Relaxed surfaces of Ir4Sb3Ge (P21/m)

Miller indices refer to the conventional cell with roughly a = 5.6 Å, b = 3.9 Å, c = 13.2 Å, beta = 90.2°. A slab's termination, or an adsorbate's site, needn't be the most stable one. Unless it was free, the lattice is the bulk crystal's, which may come from another functional.

A (001) slab (2 Ge, 8 Ir and 6 Sb atoms), relaxed in r2SCAN with the first 6 atoms held:
16
Lattice="3.9525 0 0 0 5.5677 0 0 0 26.6111" pbc="T T F"
Ir 0.988 0.023 11.765
Ir 0.988 2.789 11.92
Sb 2.964 4.288 13.007
Sb 0.988 1.225 14.185
Ir 2.964 2.785 15.169
Ir 2.964 5.552 15.549
Sb 0.988 1.336 7.219
Ir 2.964 2.795 8.438
Ir 2.964 0.042 8.509
Sb 0.988 4.143 9.483
Sb 2.964 1.486 10.677
Ge 0.988 3.988 16.145
Ge 2.964 1.496 17.591
Ir 0.988 0.004 17.981
Ir 0.988 2.807 18.225
Sb 2.964 4.366 19.389

A (001) slab (2 Ge, 8 Ir and 6 Sb atoms), relaxed in r2SCAN:
16
Lattice="3.9525 0 0 0 5.5677 0 0 0 26.6852" pbc="T T F"
Sb 2.964 1.585 7.265
Ir 0.988 0.06 8.447
Ir 0.988 2.793 8.601
Sb 2.964 4.315 9.479
Sb 0.988 1.267 10.742
Ir 2.964 2.843 11.708
Ir 2.964 0.013 12.033
Ge 0.988 3.997 12.755
Ge 2.964 1.604 13.931
Ir 0.988 0.019 14.652
Ir 0.988 2.757 14.977
Sb 2.964 4.333 15.943
Sb 0.988 1.286 17.207
Ir 2.964 2.807 18.084
Ir 2.964 5.541 18.238
Sb 0.988 4.015 19.42

A (016) slab (12 Ge, 48 Ir and 36 Sb atoms), relaxed in r2SCAN with the first 50 atoms held:
96
Lattice="5.5677 0 0 -0.0327 27.2729 0 0 0 30.1029" pbc="T T F"
Ir 5.552 10.432 11.558
Ir 5.55 13.404 12.787
Sb 4.31 15.796 12.998
Sb 1.247 18.096 13.046
Ir 2.746 20.351 13.016
Ge 3.942 9.043 13.114
Ir 2.75 13.591 13.118
Sb 1.447 24.968 13.14
Ir -0.01 27.244 13.146
Ir 2.785 6.808 13.179
Ge 1.593 11.356 13.183
Ir 5.512 20.428 13.151
Sb 4.055 22.704 13.157
Ir 2.789 0.048 13.281
Sb 4.288 2.303 13.251
Sb 1.225 4.603 13.299
Ir 5.552 6.995 13.51
Ir 5.55 9.967 14.739
Sb 4.31 12.359 14.95
Sb 1.247 14.659 14.998
Ir 2.746 16.914 14.968
Ir 2.785 3.371 15.131
Ge 3.942 5.606 15.066
Ge 1.593 7.919 15.135
Ir 2.75 10.154 15.07
Ir 5.512 16.991 15.103
Sb 4.055 19.267 15.109
Sb 1.447 21.531 15.092
Ir -0.01 23.807 15.098
Ir 2.757 23.884 15.233
Sb 4.255 26.139 15.203
Sb 1.225 1.166 15.251
Ir 5.552 3.558 15.462
Ir 5.55 6.53 16.691
Sb 4.31 8.922 16.902
Ir 2.746 13.477 16.92
Ge 3.942 2.169 17.018
Ir 2.75 6.717 17.022
Sb 1.247 11.222 16.95
Sb 1.447 18.094 17.044
Ge 1.593 4.482 17.087
Ir 5.512 13.554 17.054
Sb 4.055 15.83 17.061
Ir -0.01 20.37 17.05
Ir 2.753 27.207 17.083
Ir 2.757 20.447 17.185
Sb 4.255 22.702 17.155
Sb 1.192 25.002 17.202
Ir 5.552 0.122 17.413
Ir 5.55 3.093 18.643
Sb 1.131 1.416 7.214
Sb 3.92 5.879 7.268
Ir 2.782 3.487 7.486
Ir 5.556 3.786 7.629
Ir 2.73 0.195 9.202
Sb 1.339 25.053 9.192
Ir 0.006 0.09 9.344
Sb 4.195 2.358 9.263
Ir 5.545 6.767 9.261
Sb 4.446 9.256 9.304
Sb 1.614 4.736 9.357
Ir 2.797 7.104 9.495
Sb 1.205 21.603 11.106
Sb 4.003 26.175 11.105
Sb 1.449 1.187 11.226
Ir 2.745 23.85 11.216
Ir 0.022 3.482 11.257
Sb 4.233 5.788 11.271
Sb 1.093 8.043 11.298
Ir 2.772 10.036 11.254
Ir 5.521 23.991 11.264
Ir 2.802 3.501 11.38
Ge 3.867 12.199 11.479
Ir 2.792 3.284 18.817
Sb 4.449 5.522 18.852
Ir 0.016 16.898 18.881
Ge 4.013 26.024 18.939
Sb 1.544 14.667 18.993
Ir 2.769 17.107 19.038
Ir 2.759 23.843 19.022
Ge 1.571 1.193 19.101
Sb 1.311 21.569 19.099
Sb 4.308 19.222 19.15
Ir 5.522 23.903 19.265
Ir -0.01 27.105 20.481
Ir 2.811 27.119 20.71
Sb 4.334 2.17 20.824
Ir 2.711 20.323 20.941
Ge 3.891 22.558 20.872
Ge 1.444 25.118 20.945
Sb 1.15 18.125 21.028
Ir 5.485 20.628 21.098
Ir 5.538 23.684 22.231
Ge 1.559 21.84 22.522
Ir 2.783 23.922 22.515
Sb 4.448 26.038 22.703
